Relaxed structures from a DFT study of CH3OH adsorbed on Al-terminated RuAl(100)

They can include metastable forms and reference structures, such as a clean host or a free molecule. Learned potentials proposed many of the starting structures, and made any amorphous part.

A slab (Al48CH4ORu36), relaxed in rev-vdW-DF2 with the first 48 atoms held:
90
Lattice="10.7907 0 0 -4.1503 9.9606 0 0 0 27.5" pbc="T T F"
Al 0 0 6
Al 4.15 0.83 6
Al 8.3 1.66 6
Al 1.66 2.49 6
Al 5.81 3.32 6
Al -0.83 4.15 6
Al 3.32 4.98 6
Al 7.471 5.81 6
Al 0.83 6.64 6
Al 4.98 7.471 6
Al -1.66 8.3 6
Al 2.49 9.131 6
Ru 2.075 0.415 7.496
Ru 6.225 1.245 7.496
Ru -0.415 2.075 7.496
Ru 3.735 2.905 7.496
Ru 7.886 3.735 7.496
Ru 1.245 4.565 7.496
Ru 5.395 5.395 7.496
Ru -1.245 6.225 7.496
Ru 2.905 7.056 7.496
Ru 7.055 7.886 7.496
Ru 0.415 8.716 7.496
Ru 4.565 9.546 7.496
Al 0 0 8.993
Al 4.15 0.83 8.993
Al 8.3 1.66 8.993
Al 1.66 2.49 8.993
Al 5.81 3.32 8.993
Al -0.83 4.15 8.993
Al 3.32 4.98 8.993
Al 7.471 5.81 8.993
Al 0.83 6.64 8.993
Al 4.98 7.471 8.993
Al -1.66 8.3 8.993
Al 2.49 9.131 8.993
Ru 2.075 0.415 10.489
Ru 6.225 1.245 10.489
Ru -0.415 2.075 10.489
Ru 3.735 2.905 10.489
Ru 7.886 3.735 10.489
Ru 1.245 4.565 10.489
Ru 5.395 5.395 10.489
Ru -1.245 6.225 10.489
Ru 2.905 7.056 10.489
Ru 7.055 7.886 10.489
Ru 0.415 8.716 10.489
Ru 4.565 9.546 10.489
Al 4.143 0.828 11.967
Al 8.303 1.655 11.97
Al 1.659 2.485 11.969
Al 5.811 3.317 11.961
Al -0.83 4.145 11.965
Al 3.319 4.979 11.962
Al 7.469 5.818 11.966
Al 0.827 6.641 11.962
Al 4.983 7.479 11.971
Al -1.663 8.304 11.97
Al 2.5 9.133 11.97
Al 6.639 9.959 11.983
Ru 6.22 1.244 13.523
Ru -0.415 2.068 13.536
Ru 3.738 2.906 13.525
Ru 7.882 3.744 13.524
Ru 1.245 4.569 13.523
Ru 5.394 5.388 13.515
Ru -1.244 6.219 13.524
Ru 2.9 7.053 13.518
Ru 7.053 7.895 13.546
Ru 0.423 8.716 13.526
Ru 2.068 0.413 13.556
Ru 4.576 9.549 13.573
Al 4.147 0.83 14.79
Al 8.289 1.68 14.782
Al 1.661 2.499 14.785
Al 5.811 3.318 14.79
Al -0.828 4.139 14.786
Al 3.32 4.981 14.787
Al 7.465 5.821 14.786
Al 0.828 6.64 14.79
Al 4.973 7.446 14.78
Al -1.649 8.29 14.78
Al 2.494 9.129 14.796
Al 0.021 0.014 14.884
H 5.419 9.633 16.912
O 6.355 9.947 16.892
H 7.156 8.131 17.593
H -2.6 9.595 17.725
C -3.619 9.205 17.836
H 6.805 9.387 18.854

A slab (Al48CH4ORu36), relaxed in rev-vdW-DF2 with the first 48 atoms held:
90
Lattice="10.7907 0 0 -4.1503 9.9606 0 0 0 27.5" pbc="T T F"
Al 0 0 6
Al 4.15 0.83 6
Al 8.3 1.66 6
Al 1.66 2.49 6
Al 5.81 3.32 6
Al -0.83 4.15 6
Al 3.32 4.98 6
Al 7.471 5.81 6
Al 0.83 6.64 6
Al 4.98 7.471 6
Al -1.66 8.3 6
Al 2.49 9.131 6
Ru 2.075 0.415 7.496
Ru 6.225 1.245 7.496
Ru -0.415 2.075 7.496
Ru 3.735 2.905 7.496
Ru 7.886 3.735 7.496
Ru 1.245 4.565 7.496
Ru 5.395 5.395 7.496
Ru -1.245 6.225 7.496
Ru 2.905 7.056 7.496
Ru 7.055 7.886 7.496
Ru 0.415 8.716 7.496
Ru 4.565 9.546 7.496
Al 0 0 8.993
Al 4.15 0.83 8.993
Al 8.3 1.66 8.993
Al 1.66 2.49 8.993
Al 5.81 3.32 8.993
Al -0.83 4.15 8.993
Al 3.32 4.98 8.993
Al 7.471 5.81 8.993
Al 0.83 6.64 8.993
Al 4.98 7.471 8.993
Al -1.66 8.3 8.993
Al 2.49 9.131 8.993
Ru 2.075 0.415 10.489
Ru 6.225 1.245 10.489
Ru -0.415 2.075 10.489
Ru 3.735 2.905 10.489
Ru 7.886 3.735 10.489
Ru 1.245 4.565 10.489
Ru 5.395 5.395 10.489
Ru -1.245 6.225 10.489
Ru 2.905 7.056 10.489
Ru 7.055 7.886 10.489
Ru 0.415 8.716 10.489
Ru 4.565 9.546 10.489
Al -0.002 0.003 11.962
Al 4.155 0.833 11.969
Al 8.296 1.661 11.97
Al 1.665 2.492 11.965
Al 5.811 3.322 11.983
Al -0.838 4.148 11.966
Al 3.326 4.98 11.97
Al 7.464 5.805 11.97
Al 0.833 6.64 11.961
Al 4.982 7.46 11.97
Al -1.659 8.302 11.962
Al 2.489 9.139 11.967
Ru 2.072 0.413 13.523
Ru -0.409 2.076 13.524
Ru 3.742 2.908 13.536
Ru 7.876 3.734 13.546
Ru 1.236 4.566 13.523
Ru -1.239 6.23 13.515
Ru 2.904 7.061 13.523
Ru 7.056 7.892 13.518
Ru 0.415 8.713 13.525
Ru 4.568 9.539 13.526
Ru 6.225 1.252 13.556
Ru 5.396 5.385 13.573
Al 0 0.002 14.79
Al 4.142 0.826 14.785
Al 8.314 1.654 14.78
Al 1.671 2.492 14.786
Al -0.841 4.151 14.786
Al 3.297 4.983 14.782
Al 7.49 5.827 14.78
Al 0.832 6.641 14.789
Al 4.983 7.468 14.796
Al -1.66 8.301 14.787
Al 2.489 9.134 14.79
Al 5.806 3.295 14.884
O 5.712 3.591 16.893
H 5.628 4.574 16.908
H 7.7 3.584 17.586
H 6.771 2.052 17.73
C 6.723 3.143 17.834
H 6.413 3.412 18.852

A slab (Al48CH4ORu36), relaxed in rev-vdW-DF2 with the first 48 atoms held:
90
Lattice="10.7907 0 0 -4.1503 9.9606 0 0 0 27.5" pbc="T T F"
Al 0 0 6
Al 4.15 0.83 6
Al 8.3 1.66 6
Al 1.66 2.49 6
Al 5.81 3.32 6
Al -0.83 4.15 6
Al 3.32 4.98 6
Al 7.471 5.81 6
Al 0.83 6.64 6
Al 4.98 7.471 6
Al -1.66 8.3 6
Al 2.49 9.131 6
Ru 2.075 0.415 7.496
Ru 6.225 1.245 7.496
Ru -0.415 2.075 7.496
Ru 3.735 2.905 7.496
Ru 7.886 3.735 7.496
Ru 1.245 4.565 7.496
Ru 5.395 5.395 7.496
Ru -1.245 6.225 7.496
Ru 2.905 7.056 7.496
Ru 7.055 7.886 7.496
Ru 0.415 8.716 7.496
Ru 4.565 9.546 7.496
Al 0 0 8.993
Al 4.15 0.83 8.993
Al 8.3 1.66 8.993
Al 1.66 2.49 8.993
Al 5.81 3.32 8.993
Al -0.83 4.15 8.993
Al 3.32 4.98 8.993
Al 7.471 5.81 8.993
Al 0.83 6.64 8.993
Al 4.98 7.471 8.993
Al -1.66 8.3 8.993
Al 2.49 9.131 8.993
Ru 2.075 0.415 10.489
Ru 6.225 1.245 10.489
Ru -0.415 2.075 10.489
Ru 3.735 2.905 10.489
Ru 7.886 3.735 10.489
Ru 1.245 4.565 10.489
Ru 5.395 5.395 10.489
Ru -1.245 6.225 10.489
Ru 2.905 7.056 10.489
Ru 7.055 7.886 10.489
Ru 0.415 8.716 10.489
Ru 4.565 9.546 10.489
Al 0.001 0.002 11.962
Al 4.15 0.835 11.965
Al 8.299 1.663 11.961
Al 1.661 2.496 11.969
Al 5.808 3.325 11.97
Al -0.823 4.152 11.967
Al 3.322 4.981 11.983
Al 7.46 5.808 11.97
Al 0.833 6.637 11.97
Al 4.978 7.462 11.971
Al -1.657 8.3 11.962
Al 2.491 9.123 11.966
Ru 2.075 0.412 13.523
Ru 6.229 1.237 13.524
Ru -0.417 2.074 13.525
Ru 3.735 2.912 13.536
Ru 7.891 3.736 13.523
Ru -1.253 6.225 13.526
Ru 2.907 7.046 13.545
Ru 7.061 7.888 13.518
Ru 0.413 8.722 13.524
Ru 4.567 9.553 13.516
Ru 1.252 4.567 13.556
Ru 5.385 5.392 13.573
Al 0 0 14.788
Al 4.148 0.841 14.786
Al 8.3 1.662 14.79
Al 1.66 2.481 14.785
Al 5.821 3.3 14.782
Al -0.827 4.15 14.79
Al 7.467 5.812 14.796
Al 0.819 6.651 14.78
Al 4.988 7.495 14.781
Al -1.658 8.301 14.79
Al 2.495 9.12 14.786
Al 3.299 4.966 14.884
O 3.602 4.993 16.893
H 4.534 5.316 16.918
H 2.777 6.797 17.598
H 1.758 5.322 17.717
C 2.772 5.723 17.835
H 3.135 5.54 18.854
